Relaxed structures from a DFT study of N on O's site in amorphous In-Ga-Zn oxide (In:Ga:Zn = 3:2:1)

They can include metastable forms and reference structures, such as a clean host or a free molecule. Learned potentials proposed many of the starting structures, and made any amorphous part.

A periodic cell (Ga24In36NO101Zn12, charge -1), relaxed in HSE06:
174
Lattice="13.0886 0 0 0 13.0886 0 0 0 13.0886" pbc="T T T"
O 2.779 0.612 0.132
O 5.117 2.881 0.121
O 8.288 9.936 0.07
O 3.033 10.753 0.219
O 3.755 5.306 0.375
Ga 7.595 8.262 0.37
O 10.572 0.454 0.457
In 12.62 7.352 0.53
O 3.248 8.073 0.614
O 10.821 8.403 0.887
O 0.073 1.099 0.967
O 11.625 5.445 1.056
In 7.133 11.498 1.124
O 8.027 4.723 1.227
O 0.511 9.204 1.183
O 5.44 10.305 1.197
Ga 8.436 2.846 1.358
O 10.234 3.114 1.44
Zn 4.644 6.818 1.379
O 5.669 0.083 1.481
Ga 1.79 1.463 1.464
O 11.325 11.184 1.518
In 3.757 12.198 1.501
Zn 11.532 1.774 1.835
O 2.164 3.25 1.833
In 4.229 3.777 1.756
In 0.723 4.754 1.819
O 7.796 7.589 2.122
Zn 2.115 8.366 2.198
Zn 10.164 12.491 2.255
O 5.48 5.393 2.447
Ga 7.251 5.828 2.533
O 0.772 6.736 2.453
O 2.843 0.571 2.662
In 9.809 8.143 2.717
O 8.397 11.84 2.68
In 10.665 4.555 2.82
In 12.663 10.203 2.761
O 7.75 2.168 2.898
Zn 4.953 9.584 2.985
Zn 6.009 1.267 3.074
O 12.552 3.725 3.096
O 4.007 7.911 3.208
O 3.715 11.104 3.342
O 11.217 0.601 3.365
O 4.649 2.695 3.599
O 10.127 6.312 3.594
O 11.008 9.466 3.741
O 1.232 9.114 3.795
O 0.53 11.728 3.82
O 0.838 1.641 4.051
Ga 12.794 0.214 4.154
O 6.311 10.4 4.171
O 7.403 5.326 4.293
Ga 7.743 11.954 4.412
In 2.949 1.49 4.489
O 9.812 3.561 4.548
In 0.652 7.166 4.526
O 6.087 12.975 4.478
Ga 8.523 2.201 4.669
Ga 0.399 3.348 4.69
O 8.817 8.268 4.829
In 5.734 4.157 4.871
O 1.062 5.101 4.92
Ga 3.938 7.235 4.929
In 2.131 10.715 4.855
Ga 4.792 11.677 4.858
O 8.8 0.367 4.995
O 3.975 5.328 4.973
In 8.915 6.228 5.364
O 6.86 2.503 5.453
O 3.267 12.778 5.511
In 7.04 9.05 5.55
In 10.416 9.473 5.7
O 2.175 2.9 5.84
O 5.552 7.504 5.762
O 12.317 7.89 5.824
O 4.041 10.241 5.816
O 8.459 10.857 5.783
O 2.329 7.412 5.861
O 12.396 0.184 6
Ga 2.56 4.739 5.98
O 12.394 3.166 6.175
Ga 10.631 3.649 6.291
In 10.306 0.124 6.409
Zn 6.275 0.992 6.446
O 10.444 5.473 6.536
O 0.994 10.368 6.619
O 9.557 2.236 6.715
O 11.124 11.143 6.661
O 5.862 4.623 7.002
O 7.855 6.868 7.126
O 5.972 12.303 7.101
Ga 6.079 6.445 7.216
Ga 11.517 6.851 7.181
Ga 12.871 11.656 7.159
In 0.182 1.656 7.36
In 1.049 8.399 7.443
Zn 4.996 10.377 7.481
Zn 3.017 12.709 7.489
O 10.336 8.309 7.551
O 6.744 9.497 7.567
O 2.693 4.872 7.813
In 7.804 11.414 7.812
O 1.108 12.889 7.881
O 4.016 1.227 8.017
N 13.026 6.491 8.169
O 9.184 12.98 8.155
O 6.705 1.755 8.34
Zn 0.71 4.818 8.434
O 11.585 1.181 8.457
Ga 6.205 3.575 8.517
In 8.816 2.048 8.671
In 8.294 8.245 8.653
O 5.372 6.931 8.809
O 2.713 8.412 8.818
O 3.904 11.308 8.761
O 0.849 2.974 8.862
O 10.63 3.833 8.963
O 9.095 10.212 9.044
O 12.183 11.566 9.026
In 2.967 2.674 9.099
O 7.908 3.961 9.141
In 3.338 6.404 9.076
O 12.976 8.989 9.132
In 11.108 9.724 9.097
In 5.382 0.075 9.197
O 4.76 3.748 9.614
O 6.863 11.826 9.672
Ga 9.372 4.87 9.75
O 9.39 6.706 9.758
Ga 3.221 9.927 9.835
In 10.632 12.78 9.763
In 11.7 2.459 10.129
In 0.778 12.466 10.058
O 2.24 0.814 10.168
In 0.004 7.202 10.201
O 1.569 5.721 10.324
O 9.706 1.47 10.493
O 7.43 8.688 10.553
O 1.821 10.78 10.63
In 5.812 7.454 10.907
O 12.381 0.596 11.05
O 4.048 6.326 11.03
In 7.974 10.752 11.024
O 4.908 0.871 11.104
O 10.678 9.068 11.117
O 4.396 9.248 11.125
O 2.818 3.161 11.339
Ga 9.969 7.425 11.377
O 9.841 11.724 11.409
Zn 1.155 4.144 11.53
Ga 3.173 1.307 11.628
O 6.544 5.417 11.579
O 11.605 6.521 11.638
O 12.389 3.596 11.687
In 4.713 4.331 11.698
O 9.566 4.587 11.674
O 0.88 8.06 11.941
Zn 9.125 0.595 12.23
In 2.477 6.658 12.323
O 12.676 11.378 12.287
Ga 11.276 4.818 12.449
O 7.405 12.483 12.423
Ga 8.052 5.252 12.528
In 1.219 10.113 12.507
O 8.681 7.017 12.616
In 6.135 1.107 12.745
Ga 12.229 0.003 12.836
In 10.745 10.309 12.838
O 7.947 2.079 12.905
O 0.902 5.497 13.014
Ga 4.371 9.438 12.983
O 5.831 7.912 13.082
